Relaxed structures: Fm-3m Au(111) on I-4 ZnGa2S4(100)

15 cells of Au(111) on 2 of ZnGa2S4(100), with [31-4] along [001]; the film is strained by +1.9% and −2.5% in the plane and +0.4% along its normal. The learned potential PET-MAD placed the film on the substrate, for up to three pairs of terminations. DFT then relaxed up to 6 Å on each side of the interface, with the rest of the substrate held and the rest of the film rigid, and the same atoms of each slab alone.

The interface (Au75Ga28S56Zn14), relaxed in r2SCAN+rVV10:
173
Lattice="0 10.3367 0 -10.5575 0 0 0 0 43.2" pbc="T T F"
S -9.185 1.212 6.596
S -3.906 1.212 6.596
S -6.634 3.956 6.708
S -1.355 3.956 6.708
Ga -7.953 2.518 7.836
Ga -2.674 2.518 7.836
Zn -10.253 0.399 8.319
Zn -4.974 0.399 8.319
Ga -5.607 4.748 8.431
Ga -0.328 4.748 8.431
S -6.607 6.545 9.349
S -1.328 6.545 9.349
S -9.187 3.785 9.44
S -3.908 3.785 9.44
S -9.174 8.983 9.392
S -3.896 8.983 9.392
S -6.657 1.396 9.456
S -1.378 1.396 9.456
Ga -10.542 7.769 10.748
Ga -5.263 7.769 10.748
Ga -7.892 10.332 10.739
Ga -2.613 10.332 10.739
Zn -7.941 5.214 10.774
Zn -2.662 5.214 10.774
S -9.246 1.339 12.013
S -3.967 1.339 12.013
S -6.547 3.832 12.052
S -1.269 3.832 12.052
S -9.227 6.544 12.148
S -3.949 6.544 12.148
S -6.651 8.981 12.085
S -1.372 8.981 12.085
Zn -5.279 0 13.391
Zn 0 0 13.391
Ga -7.918 2.584 13.391
Ga -2.639 2.584 13.391
Ga -5.279 5.168 13.391
Ga 0 5.168 13.391
S -9.298 3.813 14.728
S -4.019 3.813 14.728
S -6.616 6.524 14.65
S -1.337 6.524 14.65
S -9.178 8.981 14.693
S -3.899 8.981 14.693
S -6.581 1.356 14.771
S -1.302 1.356 14.771
Ga -7.918 0 16.03
Ga -2.639 0 16.03
Zn -7.918 5.168 16.03
Zn -2.639 5.168 16.03
Ga -5.279 7.753 16.03
Ga 0 7.753 16.03
S -9.255 1.356 17.29
S -3.976 1.356 17.29
S -6.538 3.813 17.333
S -1.26 3.813 17.333
S -9.221 6.524 17.41
S -3.942 6.524 17.41
S -6.659 8.981 17.367
S -1.38 8.981 17.367
Zn -5.279 0 18.669
Zn 0 0 18.669
Ga -7.918 2.584 18.669
Ga -2.639 2.584 18.669
Ga -5.279 5.168 18.669
Ga 0 5.168 18.669
S -6.616 6.527 19.92
S -1.348 6.529 19.922
S -9.181 8.925 19.924
S -3.913 8.91 19.933
S -6.542 1.35 20.035
S -9.285 3.849 20.004
S -4.012 3.815 20.011
S -1.349 1.317 20.073
Ga -7.831 10.222 21.221
Zn -2.691 5.218 21.33
Ga -10.548 7.727 21.301
Ga -5.249 7.678 21.323
Ga -2.696 10.245 21.282
Zn -7.973 5.252 21.364
S -9.191 1.429 22.191
S -6.411 3.994 22.54
S -1.276 3.928 22.638
S -6.645 8.876 22.643
S -4.032 1.129 22.66
S -1.366 8.96 22.671
S -3.942 6.541 22.786
S -9.32 6.568 22.785
Zn -0.079 0.317 23.456
Ga -7.816 2.594 23.613
Ga -2.648 2.551 23.775
Ga -0.185 5.303 24.202
Ga -5.486 5.377 24.203
Zn -5.29 10.126 24.169
S -7.199 0.89 24.919
S -8.952 4.022 24.895
S -1.198 1.382 25.101
S -4.164 3.561 25.114
Au -5.767 7.067 26.019
Au -0.748 5.812 26.581
Au -4.838 9.586 26.679
Au -2.903 7.635 26.898
Au -10.457 8.411 26.927
Au -2.023 10.258 26.939
Au -3.389 4.921 27.007
Au -8.483 6.41 26.974
Au -7.603 9.023 27.018
Au -4.05 1.948 27.081
Au -1.224 2.965 27.131
Au -6.331 4.566 27.075
Au -9.674 0.715 27.162
Au -6.844 1.607 27.155
Au -9.022 3.538 27.21
Au -2.202 6.082 29.256
Au -9.998 6.767 29.349
Au -7.085 7.443 29.337
Au -4.342 8.146 29.326
Au -1.528 8.826 29.346
Au -3.618 0.524 29.366
Au -0.823 1.246 29.4
Au -5.722 2.695 29.385
Au -2.93 3.323 29.394
Au -0.138 4.053 29.419
Au -7.854 4.761 29.442
Au -4.994 5.448 29.375
Au -9.219 9.474 29.419
Au -6.383 10.197 29.367
Au -8.535 1.949 29.451
Au -8.057 0.335 31.741
Au -5.242 1.024 31.741
Au -2.426 1.713 31.741
Au -10.168 2.402 31.741
Au -7.353 3.091 31.741
Au -4.538 3.78 31.741
Au -1.722 4.469 31.741
Au -9.465 5.158 31.741
Au -6.649 5.847 31.741
Au -3.834 6.537 31.741
Au -1.019 7.226 31.741
Au -8.761 7.915 31.741
Au -5.945 8.604 31.741
Au -3.13 9.293 31.741
Au -0.315 9.982 31.741
Au -1.95 0.111 34.122
Au -9.692 0.8 34.122
Au -6.876 1.489 34.122
Au -4.061 2.178 34.122
Au -1.246 2.867 34.122
Au -8.988 3.556 34.122
Au -6.173 4.245 34.122
Au -3.357 4.934 34.122
Au -0.542 5.623 34.122
Au -8.284 6.312 34.122
Au -5.469 7.002 34.122
Au -2.653 7.691 34.122
Au -10.396 8.38 34.122
Au -7.58 9.069 34.122
Au -4.765 9.758 34.122
Au -3.584 0.573 36.562
Au -0.769 1.262 36.562
Au -8.511 1.951 36.562
Au -5.696 2.64 36.562
Au -2.88 3.329 36.562
Au -0.065 4.018 36.562
Au -7.807 4.707 36.562
Au -4.992 5.396 36.562
Au -2.176 6.085 36.562
Au -9.919 6.774 36.562
Au -7.103 7.464 36.562
Au -4.288 8.153 36.562
Au -1.473 8.842 36.562
Au -9.215 9.531 36.562
Au -6.399 10.22 36.562

The strained slab of Fm-3m Au(111) alone (Au75), relaxed in r2SCAN+rVV10:
75
Lattice="0 10.3367 0 -10.5575 0 0 0 0 23.04" pbc="T T F"
Au -2.006 0.121 6.765
Au -9.748 0.81 6.765
Au -6.933 1.499 6.765
Au -4.117 2.188 6.765
Au -1.302 2.877 6.765
Au -9.044 3.567 6.765
Au -6.229 4.256 6.765
Au -3.413 4.944 6.765
Au -0.598 5.634 6.765
Au -8.341 6.323 6.765
Au -5.525 7.012 6.765
Au -2.709 7.701 6.765
Au -10.452 8.39 6.765
Au -7.637 9.08 6.765
Au -4.821 9.768 6.765
Au -3.615 0.582 9.174
Au -0.799 1.272 9.174
Au -8.542 1.961 9.174
Au -5.727 2.65 9.174
Au -2.911 3.339 9.174
Au -0.096 4.028 9.174
Au -7.838 4.718 9.174
Au -5.022 5.406 9.174
Au -2.207 6.095 9.174
Au -9.949 6.785 9.174
Au -7.133 7.474 9.174
Au -4.318 8.162 9.174
Au -1.503 8.852 9.174
Au -9.245 9.541 9.174
Au -6.43 10.23 9.174
Au -8.056 0.342 11.525
Au -5.241 1.031 11.525
Au -2.425 1.72 11.525
Au -10.168 2.409 11.525
Au -7.352 3.098 11.525
Au -4.537 3.787 11.525
Au -1.722 4.477 11.525
Au -9.464 5.166 11.525
Au -6.649 5.855 11.525
Au -3.833 6.544 11.525
Au -1.018 7.233 11.525
Au -8.76 7.922 11.525
Au -5.945 8.611 11.525
Au -3.129 9.3 11.525
Au -0.314 9.989 11.525
Au -1.949 0.118 13.906
Au -9.691 0.807 13.906
Au -6.876 1.496 13.906
Au -4.06 2.185 13.906
Au -1.245 2.874 13.906
Au -8.987 3.563 13.906
Au -6.172 4.253 13.906
Au -3.356 4.942 13.906
Au -0.541 5.631 13.906
Au -8.283 6.32 13.906
Au -5.468 7.009 13.906
Au -2.653 7.698 13.906
Au -10.395 8.387 13.906
Au -7.58 9.076 13.906
Au -4.764 9.765 13.906
Au -3.583 0.58 16.346
Au -0.768 1.269 16.346
Au -8.51 1.958 16.346
Au -5.695 2.647 16.346
Au -2.88 3.336 16.346
Au -0.064 4.026 16.346
Au -7.806 4.715 16.346
Au -4.991 5.404 16.346
Au -2.176 6.093 16.346
Au -9.918 6.782 16.346
Au -7.103 7.471 16.346
Au -4.287 8.16 16.346
Au -1.472 8.849 16.346
Au -9.214 9.538 16.346
Au -6.399 10.227 16.346
